Relaxed surfaces of NbGeO3F (P21/c)

Miller indices refer to the conventional cell with roughly a = 12.3 Å, b = 4.9 Å, c = 5.5 Å, beta = 90.3°. A slab's termination, or an adsorbate's site, needn't be the most stable one. Unless it was free, the lattice is the bulk crystal's, which may come from another functional.

A (100) slab (4 F, 4 Ge, 4 Nb and 12 O atoms), relaxed in r2SCAN+rVV10:
24
Lattice="4.8245 0 0 0 5.5457 0 0 0 25.2661" pbc="T T F"
F 3.351 2.225 7.397
F 3.886 4.997 7.397
Ge 4.609 1.032 8.359
Ge 2.627 3.805 8.359
O 3.327 0.699 9.621
O 3.91 3.472 9.621
O 1.368 2.424 10.752
O 1.044 5.196 10.752
Nb 2.456 1.024 11.245
Nb 4.781 3.797 11.245
O 3.889 2.026 12.134
O 3.347 4.799 12.134
O 1.477 0.857 13.132
O 0.935 3.63 13.132
Nb 0.043 1.859 14.021
Nb 2.369 4.632 14.021
O 3.78 0.46 14.514
O 3.457 3.233 14.514
O 0.915 2.184 15.645
O 1.498 4.957 15.645
Ge 2.197 1.851 16.907
Ge 0.215 4.624 16.907
F 0.939 0.659 17.869
F 1.473 3.432 17.869
